Relaxed structures from a DFT study of CH3CNCH3 adsorbed on Al/Ir-terminated IrAl(110)

They can include metastable forms and reference structures, such as a clean host or a free molecule. Learned potentials proposed many of the starting structures, and made any amorphous part.

A slab (Al32C3H6Ir32N), relaxed in rev-vdW-DF2 with the first 32 atoms held:
74
Lattice="10.4141 0 0 -3.4714 9.8185 0 0 0 22.5" pbc="T T F"
Ir 0.868 1.227 6
Al 3.471 1.227 6
Ir 6.075 1.227 6
Al 8.678 1.227 6
Al 0 3.682 6
Ir 2.603 3.682 6
Al 5.207 3.682 6
Ir 7.81 3.682 6
Ir -0.868 6.136 6
Al 1.736 6.136 6
Ir 4.339 6.136 6
Al 6.943 6.136 6
Al -1.736 8.591 6
Ir 0.868 8.591 6
Al 3.471 8.591 6
Ir 6.075 8.591 6
Al 0 0 8.126
Ir 2.603 0 8.126
Al 5.207 0 8.126
Ir 7.81 0 8.126
Ir -0.868 2.455 8.126
Al 1.736 2.455 8.126
Ir 4.339 2.455 8.126
Al 6.943 2.455 8.126
Al -1.736 4.909 8.126
Ir 0.868 4.909 8.126
Al 3.471 4.909 8.126
Ir 6.075 4.909 8.126
Ir -2.603 7.364 8.126
Al 0 7.364 8.126
Ir 2.603 7.364 8.126
Al 5.207 7.364 8.126
Ir 0.866 1.228 10.202
Ir 6.064 1.247 10.219
Ir 2.615 3.658 10.222
Ir 7.775 3.703 10.219
Ir -0.873 6.141 10.198
Ir 4.373 6.132 10.208
Ir 0.856 8.594 10.189
Al 3.468 8.587 10.247
Ir 6.075 8.597 10.2
Al 3.463 1.225 10.313
Al 8.679 1.229 10.285
Al -0.009 3.679 10.258
Al 5.199 3.686 10.274
Al 1.737 6.133 10.279
Al 6.953 6.165 10.279
Al -1.741 8.597 10.261
Ir -0.876 2.493 12.277
Ir 4.301 2.567 12.342
Ir 0.818 4.899 12.277
Ir -2.596 7.403 12.287
Ir 2.593 7.396 12.268
Ir -0.91 9.785 12.295
Ir 4.293 9.786 12.269
Ir 5.959 4.912 12.378
Al 1.677 9.804 12.419
Al 10.364 0.029 12.528
Al 1.72 2.437 12.537
Al 7.001 2.372 12.522
Al 8.638 4.931 12.466
Al 3.364 4.984 12.479
Al 0.002 7.351 12.535
Al 5.202 7.378 12.522
N 5.678 2.713 14.11
C 6.013 4.03 14.156
H 5.42 0.859 15.054
C 5.48 1.92 15.33
H 6.569 5.722 15.351
C 6.327 4.663 15.476
H 4.537 2.208 15.821
H 7.188 4.153 15.947
H 6.32 2.049 16.03
H 5.472 4.558 16.166

A slab (Al32C3H6Ir32N), relaxed in rev-vdW-DF2 with the first 32 atoms held:
74
Lattice="10.4141 0 0 -3.4714 9.8185 0 0 0 22.5" pbc="T T F"
Ir 0.868 1.227 6
Al 3.471 1.227 6
Ir 6.075 1.227 6
Al 8.678 1.227 6
Al 0 3.682 6
Ir 2.603 3.682 6
Al 5.207 3.682 6
Ir 7.81 3.682 6
Ir -0.868 6.136 6
Al 1.736 6.136 6
Ir 4.339 6.136 6
Al 6.943 6.136 6
Al -1.736 8.591 6
Ir 0.868 8.591 6
Al 3.471 8.591 6
Ir 6.075 8.591 6
Al 0 0 8.126
Ir 2.603 0 8.126
Al 5.207 0 8.126
Ir 7.81 0 8.126
Ir -0.868 2.455 8.126
Al 1.736 2.455 8.126
Ir 4.339 2.455 8.126
Al 6.943 2.455 8.126
Al -1.736 4.909 8.126
Ir 0.868 4.909 8.126
Al 3.471 4.909 8.126
Ir 6.075 4.909 8.126
Ir -2.603 7.364 8.126
Al 0 7.364 8.126
Ir 2.603 7.364 8.126
Al 5.207 7.364 8.126
Ir 0.894 1.224 10.222
Ir 6.069 1.237 10.189
Ir 2.602 3.683 10.202
Ir 7.805 3.685 10.198
Ir 4.334 6.134 10.2
Ir -0.899 6.163 10.219
Ir 0.846 8.595 10.219
Al 3.474 8.595 10.247
Ir 6.09 8.561 10.208
Al 3.471 1.235 10.313
Al 8.682 1.227 10.279
Al 0 3.691 10.258
Al 5.2 3.685 10.261
Al 1.735 6.135 10.285
Al 6.92 6.117 10.279
Al -1.742 8.597 10.274
Ir 7.777 -0.001 12.268
Ir -0.874 2.504 12.277
Ir 4.357 2.506 12.295
Ir 0.829 4.904 12.277
Ir 6.04 4.889 12.287
Ir 2.619 7.418 12.269
Ir -0.987 9.816 12.342
Al 5.202 0.06 12.419
Ir 7.77 7.471 12.378
Al 10.308 0.075 12.48
Al 1.748 2.475 12.538
Al 6.955 2.456 12.535
Al 3.428 4.946 12.528
Al 8.645 4.939 12.466
Al 0.098 7.335 12.521
Al 5.192 7.363 12.523
N -0.663 8.467 14.109
C -1.79 7.708 14.154
H 1.001 9.325 15.053
H 7.226 6.602 15.346
C 0.021 8.914 15.329
C -2.273 7.188 15.472
H -0.564 9.706 15.824
H -1.5 6.547 15.934
H 0.179 8.078 16.026
H -2.462 8.022 16.17

A slab (Al32C3H6Ir32N), relaxed in rev-vdW-DF2 with the first 32 atoms held:
74
Lattice="10.4141 0 0 -3.4714 9.8185 0 0 0 22.5" pbc="T T F"
Ir 0.868 1.227 6
Al 3.471 1.227 6
Ir 6.075 1.227 6
Al 8.678 1.227 6
Al 0 3.682 6
Ir 2.603 3.682 6
Al 5.207 3.682 6
Ir 7.81 3.682 6
Ir -0.868 6.136 6
Al 1.736 6.136 6
Ir 4.339 6.136 6
Al 6.943 6.136 6
Al -1.736 8.591 6
Ir 0.868 8.591 6
Al 3.471 8.591 6
Ir 6.075 8.591 6
Al 0 0 8.126
Ir 2.603 0 8.126
Al 5.207 0 8.126
Ir 7.81 0 8.126
Ir -0.868 2.455 8.126
Al 1.736 2.455 8.126
Ir 4.339 2.455 8.126
Al 6.943 2.455 8.126
Al -1.736 4.909 8.126
Ir 0.868 4.909 8.126
Al 3.471 4.909 8.126
Ir 6.075 4.909 8.126
Ir -2.603 7.364 8.126
Al 0 7.364 8.126
Ir 2.603 7.364 8.126
Al 5.207 7.364 8.126
Ir 0.867 1.228 10.202
Ir 6.064 1.247 10.219
Ir 2.615 3.658 10.222
Ir 7.775 3.703 10.219
Ir -0.873 6.141 10.198
Ir 4.373 6.132 10.208
Ir 0.856 8.594 10.189
Al 3.468 8.587 10.247
Ir 6.076 8.597 10.2
Al 3.463 1.225 10.313
Al 8.68 1.229 10.285
Al -0.008 3.679 10.258
Al 5.199 3.686 10.274
Al 1.737 6.133 10.279
Al 6.953 6.165 10.279
Al -1.741 8.597 10.261
Ir -0.876 2.493 12.277
Ir 4.3 2.567 12.342
Ir 0.818 4.899 12.277
Ir -2.596 7.403 12.287
Ir 2.593 7.396 12.269
Ir -0.91 9.785 12.295
Ir 4.293 9.786 12.269
Ir 5.96 4.911 12.378
Al 1.677 9.803 12.419
Al 10.365 0.029 12.528
Al 1.72 2.437 12.538
Al 7.001 2.372 12.522
Al 8.639 4.931 12.466
Al 3.365 4.984 12.48
Al 0.002 7.351 12.535
Al 5.203 7.378 12.522
N 5.678 2.713 14.11
C 6.018 4.028 14.155
H 5.414 0.86 15.055
C 5.48 1.921 15.331
H 6.593 5.716 15.345
C 6.345 4.658 15.473
H 4.54 2.212 15.825
H 7.204 4.142 15.938
H 6.323 2.045 16.028
H 5.493 4.56 16.168

A slab (Al32C3H6Ir32N), relaxed in rev-vdW-DF2 with the first 32 atoms held:
74
Lattice="10.4141 0 0 -3.4714 9.8185 0 0 0 22.5" pbc="T T F"
Ir 0.868 1.227 6
Al 3.471 1.227 6
Ir 6.075 1.227 6
Al 8.678 1.227 6
Al 0 3.682 6
Ir 2.603 3.682 6
Al 5.207 3.682 6
Ir 7.81 3.682 6
Ir -0.868 6.136 6
Al 1.736 6.136 6
Ir 4.339 6.136 6
Al 6.943 6.136 6
Al -1.736 8.591 6
Ir 0.868 8.591 6
Al 3.471 8.591 6
Ir 6.075 8.591 6
Al 0 0 8.126
Ir 2.603 0 8.126
Al 5.207 0 8.126
Ir 7.81 0 8.126
Ir -0.868 2.455 8.126
Al 1.736 2.455 8.126
Ir 4.339 2.455 8.126
Al 6.943 2.455 8.126
Al -1.736 4.909 8.126
Ir 0.868 4.909 8.126
Al 3.471 4.909 8.126
Ir 6.075 4.909 8.126
Ir -2.603 7.364 8.126
Al 0 7.364 8.126
Ir 2.603 7.364 8.126
Al 5.207 7.364 8.126
Ir 0.89 1.223 10.219
Al 8.676 1.223 10.247
Ir 6.059 1.258 10.208
Ir 2.636 3.655 10.219
Ir 7.816 3.685 10.2
Ir -0.867 6.136 10.202
Ir 4.345 6.134 10.197
Ir 0.841 8.594 10.222
Ir 6.081 8.581 10.189
Al 3.477 1.22 10.274
Al 0.001 3.683 10.285
Al 5.23 3.702 10.28
Al 1.735 6.127 10.258
Al 6.95 6.134 10.261
Al -1.735 8.583 10.313
Al 3.467 8.592 10.279
Ir 2.723 0.002 12.343
Ir 7.844 0.002 12.268
Ir 9.53 2.401 12.269
Ir 0.906 4.914 12.277
Ir 6.109 4.931 12.287
Ir 2.609 7.315 12.276
Ir 7.793 7.313 12.295
Ir 4.378 2.348 12.377
Al 6.948 9.759 12.42
Al 1.638 2.482 12.523
Al 6.957 2.456 12.523
Al -1.693 4.873 12.528
Al 3.505 4.88 12.465
Al -0.012 7.343 12.538
Al 5.194 7.363 12.535
Al 1.841 9.744 12.479
N 2.402 1.351 14.11
C 3.527 2.114 14.155
H 0.745 0.483 15.056
C 1.722 0.901 15.331
H 4.917 3.234 15.343
C 4.009 2.637 15.472
H 2.311 0.113 15.826
H 3.23 3.267 15.94
H 1.557 1.737 16.028
H 4.212 1.803 16.167

A slab (Al32C3H6Ir32N), relaxed in rev-vdW-DF2 with the first 32 atoms held:
74
Lattice="10.4141 0 0 -3.4714 9.8185 0 0 0 22.5" pbc="T T F"
Ir 0.868 1.227 6
Al 3.471 1.227 6
Ir 6.075 1.227 6
Al 8.678 1.227 6
Al 0 3.682 6
Ir 2.603 3.682 6
Al 5.207 3.682 6
Ir 7.81 3.682 6
Ir -0.868 6.136 6
Al 1.736 6.136 6
Ir 4.339 6.136 6
Al 6.943 6.136 6
Al -1.736 8.591 6
Ir 0.868 8.591 6
Al 3.471 8.591 6
Ir 6.075 8.591 6
Al 0 0 8.126
Ir 2.603 0 8.126
Al 5.207 0 8.126
Ir 7.81 0 8.126
Ir -0.868 2.455 8.126
Al 1.736 2.455 8.126
Ir 4.339 2.455 8.126
Al 6.943 2.455 8.126
Al -1.736 4.909 8.126
Ir 0.868 4.909 8.126
Al 3.471 4.909 8.126
Ir 6.075 4.909 8.126
Ir -2.603 7.364 8.126
Al 0 7.364 8.126
Ir 2.603 7.364 8.126
Al 5.207 7.364 8.126
Ir 0.867 1.227 10.19
Ir 6.075 1.236 10.211
Ir 2.6 3.685 10.195
Ir 7.78 3.695 10.231
Ir -0.869 6.141 10.198
Ir 4.374 6.116 10.205
Ir 0.868 8.59 10.194
Ir 6.078 8.591 10.197
Al 3.462 1.215 10.265
Al 8.671 1.229 10.279
Al -0.004 3.684 10.258
Al 5.207 3.678 10.303
Al 1.742 6.136 10.276
Al 6.947 6.149 10.291
Al -1.734 8.598 10.264
Al 3.469 8.583 10.257
Ir 4.285 2.425 12.257
Ir -0.862 2.474 12.255
Ir 0.852 4.902 12.277
Ir -2.583 7.404 12.28
Ir 2.6 7.375 12.269
Ir -0.884 9.809 12.283
Ir 4.318 9.791 12.27
Al -1.744 4.93 12.437
Ir 5.991 4.93 12.411
Al 10.397 0.024 12.517
Al 1.713 2.441 12.536
Al 3.421 4.921 12.492
Al 0.016 7.372 12.534
Al 5.202 7.371 12.489
Al 1.714 9.802 12.516
Al 6.961 2.374 12.67
C 6.397 4.316 14.314
N 6.759 3.062 14.474
H 6.204 6.257 15.244
C 6.211 5.198 15.518
H 7.189 1.36 15.594
C 6.996 2.428 15.767
H 5.241 4.957 15.991
H 7.877 2.862 16.267
H 6.998 5.023 16.271
H 6.125 2.532 16.432
